Relaxed structures: Fm-3m TiN(100) on Im-3m Fe(110)

4 cells of TiN(100) on 6 of Fe(110), with [001] along [1-10]; the film is strained by +1.2% and −4.6% in the plane and +0.9% along its normal. The learned potential PET-MAD placed the film on the substrate, for up to three pairs of terminations. DFT then relaxed up to 6 Å on each side of the interface, with the rest of the substrate held and the rest of the film rigid, and the same atoms of each slab alone.

The interface (36 Fe, 24 N and 24 Ti atoms), relaxed in r2SCAN+rVV10:
84
Lattice="-3.2966 2.3311 0 -4.9449 -6.9932 0 0 0 36" pbc="T T F"
Fe -4.121 -5.828 6.529
Fe -4.945 -3.497 6.529
Fe -2.472 -3.497 6.529
Fe -3.297 -1.165 6.529
Fe -0.824 -1.165 6.529
Fe -1.648 1.165 6.529
Fe -5.769 -4.662 8.548
Fe -3.297 -4.662 8.548
Fe -4.121 -2.331 8.548
Fe -1.648 -2.331 8.548
Fe -2.473 0 8.548
Fe 0 0 8.548
Fe -4.121 -5.828 10.567
Fe -4.945 -3.497 10.567
Fe -2.472 -3.497 10.567
Fe -3.297 -1.165 10.567
Fe -0.824 -1.165 10.567
Fe -1.648 1.165 10.567
Fe -8.232 -4.666 12.585
Fe -5.766 -4.661 12.589
Fe -3.306 -4.661 12.587
Fe -4.129 -2.323 12.585
Fe -1.65 -2.327 12.589
Fe -2.47 -0.008 12.586
Fe -7.413 -3.502 14.62
Fe -4.961 -3.482 14.614
Fe -2.5 -3.481 14.607
Fe -3.308 -1.162 14.621
Fe -1.628 1.148 14.604
Fe -4.106 1.157 14.611
Fe -5.735 -4.701 16.595
Fe -3.397 -4.573 16.625
Fe -1.7 -2.303 16.596
Fe -2.36 -0.058 16.622
Fe -4.287 -2.231 16.669
Fe -3.155 2.212 16.662
N -7.365 -5.096 18.846
N -4.427 -4.551 18.823
N -4.811 -1.658 18.849
N -1.98 -1.038 18.822
Ti -5.72 -6.263 18.942
Ti -6.07 -3.382 18.923
Ti -3.163 -2.827 18.944
Ti -3.628 0.132 18.922
N -5.682 -6.284 21.022
Ti -7.332 -5.118 21.031
Ti -4.438 -4.545 21.044
N -6.087 -3.379 21.02
N -3.195 -2.798 21.023
Ti -4.842 -1.633 21.032
Ti -1.969 -1.044 21.044
N -3.618 0.12 21.019
Ti -5.677 -6.29 23.134
Ti -6.086 -3.377 23.139
Ti -3.202 -2.795 23.135
Ti -3.615 0.121 23.138
N -7.325 -5.124 23.174
N -4.439 -4.542 23.178
N -4.85 -1.629 23.174
N -1.967 -1.045 23.177
N -5.674 -6.29 25.277
Ti -7.324 -5.125 25.311
Ti -4.439 -4.542 25.311
N -6.086 -3.377 25.277
N -3.202 -2.794 25.277
Ti -4.851 -1.628 25.311
Ti -1.967 -1.045 25.311
N -3.614 0.12 25.277
Ti -5.677 -6.292 27.399
N -7.324 -5.126 27.422
N -4.439 -4.543 27.422
Ti -6.089 -3.378 27.399
Ti -3.205 -2.795 27.399
N -4.851 -1.629 27.422
N -1.966 -1.046 27.422
Ti -3.617 0.118 27.399
Ti -7.324 -5.127 29.421
Ti -4.439 -4.544 29.421
Ti -4.851 -1.63 29.421
Ti -1.967 -1.047 29.421
N -5.673 -6.289 29.629
N -6.085 -3.375 29.629
N -3.2 -2.792 29.629
N -3.612 0.122 29.629

The strained slab of Fm-3m TiN(100) alone (24 N and 24 Ti atoms), relaxed in r2SCAN+rVV10:
48
Lattice="-3.2966 2.3311 0 -4.9449 -6.9932 0 0 0 24" pbc="T T F"
N -7.318 -5.107 6.62
N -4.434 -4.524 6.62
N -4.846 -1.611 6.62
N -1.961 -1.028 6.62
Ti -5.67 -6.273 6.801
Ti -6.082 -3.359 6.801
Ti -3.197 -2.776 6.801
Ti -3.61 0.138 6.801
N -5.67 -6.273 8.795
Ti -7.318 -5.107 8.839
Ti -4.434 -4.524 8.839
N -6.082 -3.359 8.795
N -3.198 -2.776 8.795
Ti -4.846 -1.611 8.839
Ti -1.961 -1.028 8.839
N -3.61 0.138 8.795
Ti -5.67 -6.273 10.903
Ti -6.082 -3.359 10.903
Ti -3.197 -2.776 10.903
Ti -3.61 0.138 10.903
N -7.318 -5.107 10.962
N -4.434 -4.524 10.962
N -4.846 -1.61 10.962
N -1.961 -1.028 10.962
N -5.669 -6.272 13.05
Ti -7.319 -5.107 13.084
Ti -4.434 -4.524 13.084
N -6.081 -3.359 13.05
N -3.196 -2.776 13.05
Ti -4.846 -1.61 13.084
Ti -1.962 -1.027 13.084
N -3.608 0.138 13.05
Ti -5.672 -6.274 15.172
N -7.318 -5.108 15.195
N -4.434 -4.525 15.195
Ti -6.084 -3.36 15.172
Ti -3.2 -2.777 15.172
N -4.846 -1.611 15.195
N -1.961 -1.028 15.195
Ti -3.612 0.136 15.172
Ti -7.318 -5.109 17.194
Ti -4.434 -4.526 17.194
Ti -4.846 -1.612 17.194
Ti -1.961 -1.029 17.194
N -5.668 -6.271 17.402
N -6.08 -3.357 17.402
N -3.195 -2.774 17.402
N -3.607 0.14 17.402
